Relaxed crystal structures

Ag4NiTe4 (P-43m), relaxed in r2SCAN+rVV10:
{"group": "P-43m", "cell": {"a": 6.164}, "sites": [["Ag", "1a", 0, 0, 0], ["Ag", "3d", 0.5, 0, 0], ["Ni", "1b", 0.5, 0.5, 0.5], ["Te", "4e", 0.2727, 0.2727, 0.2727]]}

Ag4NiTe4 (P-3m1), relaxed in r2SCAN+rVV10:
{"group": "P-3m1", "cell": {"a": 4.169, "c": 15.215}, "sites": [["Ni", "1a", 0, 0, 0], ["Te", "2d", "1/3", "2/3", 0.0831], ["Ag", "2d", "1/3", "2/3", 0.2581], ["Te", "2d", "2/3", "1/3", 0.3539], ["Ag", "2d", "1/3", "2/3", 0.4534]]}

Ag4NiTe4 (P21/c), relaxed in r2SCAN+rVV10:
{"group": "P2_1/c", "cell": {"a": 11.048, "b": 6.124, "c": 6.222, "beta": 98.96}, "sites": [["Ni", "2a", 0, 0, 0], ["Te", "4e", 0.065, 0.8645, 0.662], ["Te", "4e", 0.3162, 0.0202, 0.2001], ["Ag", "4e", 0.3169, 0.4958, 0.1941], ["Ag", "4e", 0.5084, 0.2478, 0.0019]]}

Ag4NiTe4 (Pca21), relaxed in r2SCAN+rVV10:
{"group": "Pca2_1", "cell": {"a": 6.224, "b": 41.343, "c": 6.242}, "sites": [["Ni", "4a", 0.4965, 0.0404, 0], ["Te", "4a", 0.367, 0.0193, 0.6368], ["Te", "4a", 0.6334, 0.0594, 0.3695], ["Ni", "4a", -0.0142, 0.1153, -0.0026], ["Te", "4a", 0.1358, 0.1021, 0.3688], ["Te", "4a", 0.8652, 0.1399, 0.6464], ["Te", "4a", 0.0148, 0.2057, 0.1231], ["Ag", "4a", 0.4895, 0.2056, 0.1153], ["Ag", "4a", 0.2488, 0.255, 0.8695], ["Ag", "4a", 0.7521, 0.2517, 0.8699], ["Te", "4a", 0.9944, 0.301, 0.6207], ["Ag", "4a", 0.507, 0.2999, 0.6211], ["Te", "4a", 1.0014, 0.3702, 0.124], ["Ag", "4a", 0.4977, 0.3708, 0.1245], ["Ag", "4a", 0.25, 0.418, 0.8743], ["Ag", "4a", 0.75, 0.4174, 0.8743], ["Te", "4a", -0.001, 0.4653, 0.6241], ["Ag", "4a", 0.5014, 0.4646, 0.6243]]}

Ag4NiTe4 (P21/c), relaxed in r2SCAN+rVV10:
{"group": "P2_1/c", "cell": {"a": 16.206, "b": 11.499, "c": 6.694, "beta": 97.36}, "sites": [["Ni", "2a", 0, 0, 0], ["Ni", "4e", 0.0026, 0.3322, 0.0151], ["Te", "4e", 0.0776, 0.0023, 0.3562], ["Te", "4e", 0.0883, 0.3338, 0.3846], ["Te", "4e", 0.0788, 0.6637, 0.3403], ["Te", "4e", 0.2774, 0.1176, 0.6549], ["Te", "4e", 0.2572, 0.6207, 0.7141], ["Ag", "4e", 0.2435, 0.1354, 0.1779], ["Ag", "4e", 0.2444, 0.6246, 0.2125], ["Ag", "4e", 0.3718, 0.0007, 0.9929], ["Ag", "4e", 0.4037, -0.0017, 0.4432], ["Ag", "4e", 0.3861, 0.25, 0.9345], ["Ag", "4e", 0.3694, 0.7473, 1.0016], ["Te", "4e", 0.5095, 0.1302, 0.2189]]}

Ag2Te (P4/nmm), no spin, relaxed in r2SCAN+rVV10:
{"group": "P4/nmm", "origin": 2, "cell": {"a": 4.415, "c": 6.79}, "sites": [["Ag", "2a", 0.75, 0.25, 0], ["Ag", "2c", 0.25, 0.25, 0.2849], ["Te", "2c", 0.25, 0.25, 0.7111]]}

Ag4NiTe4 (P21/c), relaxed in r2SCAN+rVV10:
{"group": "P2_1/c", "cell": {"a": 31.825, "b": 7.417, "c": 6.967, "beta": 92.99}, "sites": [["Ag", "4e", 0.0388, 0.061, 0.1135], ["Ag", "4e", 0.0394, 0.7158, 0.912], ["Ag", "4e", 0.1226, 0.2163, 0.606], ["Ag", "4e", 0.1238, 0.5616, 0.4047], ["Ag", "4e", 0.1999, 0.0601, 0.129], ["Ag", "4e", 0.2018, 0.7141, 0.9243], ["Ag", "4e", 0.2856, 0.5616, 0.4015], ["Ag", "4e", 0.2865, 0.2171, 0.6063], ["Ni", "4e", 0.4152, 0.6242, 0.1954], ["Ni", "4e", 0.416, 0.1241, 0.1982], ["Te", "4e", 0.0424, 0.0514, 0.7092], ["Te", "4e", 0.1192, 0.551, 0.8107], ["Te", "4e", 0.2053, 0.0526, 0.7248], ["Te", "4e", 0.2797, 0.5515, 0.81], ["Te", "4e", 0.374, 0.1305, 0.5228], ["Te", "4e", 0.3741, 0.6196, 0.504], ["Te", "4e", 0.4556, 0.1252, 0.8783], ["Te", "4e", 0.4568, 0.6272, 0.8817]]}

Ag4NiTe4 (P21/m), relaxed in r2SCAN+rVV10:
{"group": "P2_1/m", "cell": {"a": 6.81, "b": 4.138, "c": 57.228, "beta": 90.67}, "sites": [["Ag", "2e", 0.0037, 0.25, 0.0197], ["Ag", "2e", 0.0114, 0.25, 0.0989], ["Ag", "2e", 0.0173, 0.25, 0.1781], ["Ag", "2e", 0.018, 0.25, 0.2564], ["Ag", "2e", 0.6906, 0.25, 0.7425], ["Ag", "2e", 0.6956, 0.25, 0.8219], ["Ag", "2e", 0.7021, 0.25, 0.9011], ["Ag", "2e", 0.7099, 0.25, 0.9803], ["Ag", "2e", 0.7179, 0.25, 0.0596], ["Ag", "2e", 0.725, 0.25, 0.139], ["Ag", "2e", 0.7291, 0.25, 0.2187], ["Ag", "2e", 0.7344, 0.25, 0.2988], ["Ag", "2e", 0.977, 0.25, 0.7023], ["Ag", "2e", 0.9842, 0.25, 0.7814], ["Ag", "2e", 0.9888, 0.25, 0.861], ["Ag", "2e", 0.9958, 0.25, 0.9404], ["Ni", "2e", 0.2309, 0.25, 0.6311], ["Ni", "2e", 0.2436, 0.25, 0.5439], ["Ni", "2e", 0.2563, 0.25, 0.4561], ["Ni", "2e", 0.2647, 0.25, 0.3674], ["Te", "2e", 0.2699, 0.25, 0.7401], ["Te", "2e", 0.2749, 0.25, 0.8208], ["Te", "2e", 0.2821, 0.25, 0.9005], ["Te", "2e", 0.2903, 0.25, 0.9799], ["Te", "2e", 0.2985, 0.25, 0.0591], ["Te", "2e", 0.306, 0.25, 0.1382], ["Te", "2e", 0.3102, 0.25, 0.2936], ["Te", "2e", 0.3121, 0.25, 0.2168], ["Te", "2e", 0.5672, 0.25, 0.61], ["Te", "2e", 0.5751, 0.25, 0.5221], ["Te", "2e", 0.5881, 0.25, 0.4342], ["Te", "2e", 0.6146, 0.25, 0.3464], ["Te", "2e", 0.9055, 0.25, 0.6534], ["Te", "2e", 0.9106, 0.25, 0.5653], ["Te", "2e", 0.9235, 0.25, 0.4778], ["Te", "2e", 0.935, 0.25, 0.3903]]}

Ag4NiTe4 (Immm), relaxed in r2SCAN+rVV10:
{"group": "Immm", "cell": {"a": 3.715, "b": 8.858, "c": 12.055}, "sites": [["Ag", "8l", 0, 0.1611, 0.3186], ["Ni", "2a", 0, 0, 0], ["Te", "4g", 0, 0.2883, 0], ["Te", "4j", 0.5, 0, 0.1626]]}

Ag2Te (Pnma), no spin, relaxed in r2SCAN+rVV10:
{"group": "Pnma", "cell": {"a": 7.446, "b": 5.011, "c": 7.268}, "sites": [["Ag", "4c", 0.0974, 0.25, 0.061], ["Ag", "4c", 0.9125, 0.25, 0.7056], ["Te", "4c", 0.7092, 0.25, 0.0431]]}

Ag4NiTe4 (P-1), relaxed in r2SCAN+rVV10:
{"group": "P-1", "cell": {"a": 31.766, "b": 7.561, "c": 6.883, "alpha": 90.1, "beta": 86.56, "gamma": 92.58}, "sites": [["Ag", "2i", 0.0397, 0.1018, 0.0456], ["Ag", "2i", 0.0393, 0.6011, 0.4325], ["Ag", "2i", 0.0379, 0.9182, 0.6817], ["Ag", "2i", 0.0385, 0.4185, 0.798], ["Te", "2i", 0.0429, 0.7215, 0.0339], ["Te", "2i", 0.0432, 0.2213, 0.4432], ["Ag", "2i", 0.1233, 0.9223, 0.9101], ["Ag", "2i", 0.1234, 0.4244, 0.5245], ["Ag", "2i", 0.1247, 0.1074, 0.2741], ["Ag", "2i", 0.1245, 0.6059, 0.1587], ["Te", "2i", 0.1194, 0.304, 0.9224], ["Te", "2i", 0.1186, 0.8044, 0.5117], ["Ag", "2i", 0.2019, 0.1252, 0.0017], ["Ag", "2i", 0.2017, 0.6251, 0.3904], ["Ag", "2i", 0.1998, 0.939, 0.637], ["Ag", "2i", 0.2015, 0.4396, 0.7565], ["Te", "2i", 0.2064, 0.745, -0.0092], ["Te", "2i", 0.206, 0.2458, 0.399], ["Ag", "2i", 0.2857, 0.939, 0.8664], ["Ag", "2i", 0.2869, 0.4475, 0.4851], ["Ag", "2i", 0.288, 0.1303, 0.2379], ["Ag", "2i", 0.2896, 0.6244, 0.1114], ["Te", "2i", 0.2803, 0.3183, 0.8799], ["Te", "2i", 0.2786, 0.8231, 0.471], ["Te", "2i", 0.375, 0.2264, 0.2246], ["Te", "2i", 0.3755, 0.721, 0.2049], ["Te", "2i", 0.376, 0.4813, 0.7068], ["Te", "2i", 0.3754, 0.9729, 0.7259], ["Ni", "2i", 0.4165, 0.2346, 0.5367], ["Ni", "2i", 0.4173, 0.7366, 0.5326], ["Ni", "2i", 0.4169, 0.4817, 0.0319], ["Ni", "2i", 0.417, 0.983, 0.035], ["Te", "2i", 0.4579, 0.2404, 0.8498], ["Te", "2i", 0.4564, 0.7396, 0.8532], ["Te", "2i", 0.4575, 0.4929, 0.3523], ["Te", "2i", 0.4579, 0.9948, 0.3516]]}

Ag4NiTe4 (P-1), relaxed in r2SCAN+rVV10:
{"group": "P-1", "cell": {"a": 45.541, "b": 6.977, "c": 5.184, "alpha": 89.89, "beta": 87.99, "gamma": 90.59}, "sites": [["Ni", "2i", 0.0206, 0.2518, -0.0072], ["Te", "2i", 0.0202, 0.5715, 0.2495], ["Te", "2i", 0.0211, 0.924, 0.7526], ["Ni", "2i", 0.0626, 0.7528, -0.0202], ["Te", "2i", 0.0634, 0.0743, 0.2202], ["Te", "2i", 0.0624, 0.4331, 0.7401], ["Ni", "2i", 0.1045, 0.2586, -0.0315], ["Te", "2i", 0.1052, 0.5843, 0.2019], ["Te", "2i", 0.1056, 0.9496, 0.6933], ["Ni", "2i", 0.144, 0.7718, -0.0503], ["Te", "2i", 0.1422, 0.0671, 0.2248], ["Te", "2i", 0.1462, 0.4507, 0.7356], ["Te", "2i", 0.2067, 0.4916, 0.2908], ["Te", "2i", 0.1975, 0.896, 0.7542], ["Ag", "2i", 0.2075, 0.0866, 0.2598], ["Ag", "2i", 0.2048, 0.3001, 0.7934], ["Ag", "2i", 0.2433, 0.6347, 0.9025], ["Ag", "2i", 0.249, 0.7963, 0.3992], ["Ag", "2i", 0.2604, 0.3979, 0.4889], ["Ag", "2i", 0.256, 0.0458, 0.8475], ["Te", "2i", 0.2897, 0.0807, 0.2869], ["Te", "2i", 0.3022, 0.5355, 0.8313], ["Ag", "2i", 0.3203, 0.9264, 0.8062], ["Ag", "2i", 0.3156, 0.6927, 0.3324], ["Ag", "2i", 0.351, 0.2921, 0.7952], ["Ag", "2i", 0.3526, 0.0476, 0.3043], ["Te", "2i", 0.3692, 0.4582, 0.2892], ["Te", "2i", 0.3833, 0.9506, 0.7924], ["Ag", "2i", 0.4018, 0.5514, 0.7829], ["Ag", "2i", 0.4038, 0.7972, 0.2882], ["Ag", "2i", 0.4329, 0.1944, 0.7735], ["Ag", "2i", 0.4324, 0.4352, 0.2719], ["Te", "2i", 0.4527, 0.0438, 0.2673], ["Te", "2i", 0.4651, 0.5456, 0.7594], ["Ag", "2i", 0.4843, 0.9441, 0.7562], ["Ag", "2i", 0.4848, 0.6915, 0.2527]]}

Ag4NiTe4 (P-1), relaxed in r2SCAN+rVV10:
{"group": "P-1", "cell": {"a": 7.934, "b": 8.171, "c": 29.469, "alpha": 90.44, "beta": 96.23, "gamma": 120.81}, "sites": [["Te", "2i", 0.2915, 0.2514, 0.0292], ["Te", "2i", 0.3149, 0.7663, 0.0528], ["Ag", "2i", 0.0011, 0.3571, 0.0263], ["Ag", "2i", 0.0266, 0.8704, 0.0571], ["Ag", "2i", 0.7308, -0.0217, 0.0446], ["Ag", "2i", 0.7109, 0.4888, 0.0381], ["Te", "2i", 0.7775, 0.2752, 0.1052], ["Te", "2i", 0.7964, 0.7754, 0.1344], ["Ag", "2i", 1.0763, 0.1622, 0.1182], ["Ag", "2i", 1.0941, 0.6578, 0.1313], ["Ag", "2i", 0.3763, 0.5439, 0.1158], ["Ag", "2i", 0.386, 1.0456, 0.1288], ["Te", "2i", 0.4243, 0.3394, 0.19], ["Te", "2i", 0.3511, 0.8151, 0.2182], ["Ag", "2i", 0.0946, 0.394, 0.1946], ["Ag", "2i", 0.0748, 1.0274, 0.2154], ["Ag", "2i", 0.72, 0.0305, 0.1865], ["Ag", "2i", 0.9014, 0.6067, 0.2114], ["Te", "2i", 0.8442, 0.3007, 0.2663], ["Te", "2i", 0.8543, 0.8071, 0.2847], ["Ag", "2i", 1.1355, 0.212, 0.3044], ["Ag", "2i", 1.1543, 0.7007, 0.3057], ["Ag", "2i", 0.4308, 0.561, 0.2716], ["Ag", "2i", 0.4377, 1.1578, 0.277], ["Te", "2i", 0.8239, 0.0356, 0.3723], ["Te", "2i", 0.3505, 0.0589, 0.3673], ["Te", "2i", 0.8293, 0.5399, 0.3733], ["Te", "2i", 0.3529, 0.5518, 0.3653], ["Ni", "2i", 0.1912, 0.225, 0.4106], ["Ni", "2i", 0.6951, 0.227, 0.4156], ["Ni", "2i", 0.1937, 0.7256, 0.4108], ["Ni", "2i", 0.6977, 0.7257, 0.4149], ["Te", "2i", 0.0518, 0.4059, 0.4547], ["Te", "2i", 0.5461, 0.4087, 0.4568], ["Te", "2i", 0.0538, 0.9091, 0.4569], ["Te", "2i", 0.5499, 0.9071, 0.4557]]}

Ag4NiTe4 (P-1), relaxed in r2SCAN+rVV10:
{"group": "P-1", "cell": {"a": 42.505, "b": 7.603, "c": 5.07, "alpha": 89.91, "beta": 91.23, "gamma": 91.37}, "sites": [["Te", "2i", 0.0148, 0.1261, 0.2542], ["Te", "2i", 0.0141, 0.6249, 0.2529], ["Ni", "2i", 0.0399, 0.3814, -0.0021], ["Ni", "2i", 0.0398, 0.8789, -0.001], ["Te", "2i", 0.0637, 0.1349, 0.7386], ["Te", "2i", 0.0669, 0.6356, 0.7562], ["Te", "2i", 0.0949, 0.3832, 0.2513], ["Te", "2i", 0.0952, 0.8861, 0.2493], ["Ni", "2i", 0.1168, 0.1386, -0.0088], ["Ni", "2i", 0.1216, 0.6404, -0.0048], ["Te", "2i", 0.1436, 0.3794, 0.7422], ["Te", "2i", 0.1458, 0.9181, 0.7328], ["Te", "2i", 0.1766, 0.6735, 0.2343], ["Ag", "2i", 0.1746, 0.061, 0.2238], ["Ag", "2i", 0.2024, 0.5441, 0.7413], ["Ag", "2i", 0.2062, 0.1506, 0.7174], ["Ag", "2i", 0.2419, 0.5658, 0.2123], ["Te", "2i", 0.2389, 0.1849, 0.2164], ["Te", "2i", 0.2548, 0.7776, 0.6984], ["Ag", "2i", 0.2631, 0.4, 0.713], ["Ag", "2i", 0.2809, 0.8954, 0.2052], ["Ag", "2i", 0.2997, 0.3737, 0.2172], ["Ag", "2i", 0.3214, 0.8819, 0.7165], ["Te", "2i", 0.326, 0.266, 0.7221], ["Te", "2i", 0.3386, 0.6893, 0.2206], ["Ag", "2i", 0.343, 0.068, 0.2226], ["Ag", "2i", 0.3655, 0.5756, 0.7262], ["Ag", "2i", 0.3829, 0.0622, 0.7295], ["Ag", "2i", 0.4052, 0.5799, 0.2328], ["Te", "2i", 0.4089, 0.197, 0.2341], ["Te", "2i", 0.424, 0.7731, 0.7356], ["Ag", "2i", 0.4255, 0.3916, 0.7367], ["Ag", "2i", 0.4494, 0.9028, 0.2402], ["Ag", "2i", 0.4663, 0.4107, 0.2441], ["Ag", "2i", 0.4905, 0.9037, 0.7479], ["Te", "2i", 0.4925, 0.2868, 0.7492]]}

Ag4NiTe4 (R-3), relaxed in r2SCAN+rVV10:
{"group": "R-3", "cell": {"a": 6.89, "c": 29.734}, "sites": [["Ag", "6c", 0, 0, 0.0717], ["Ag", "18f", 0.0002, 0.2462, 0.4594], ["Ni", "6c", 0, 0, 0.3306], ["Te", "6c", 0, 0, 0.167], ["Te", "18f", 0.0103, 0.6172, 0.0481]]}

NiTe3 (R-3), relaxed in r2SCAN+rVV10:
{"group": "R-3", "cell": {"a": 6.684, "c": 15.171}, "sites": [["Ni", "6c", 0, 0, 0.3318], ["Te", "18f", 0.0065, 0.6615, 0.0867]]}
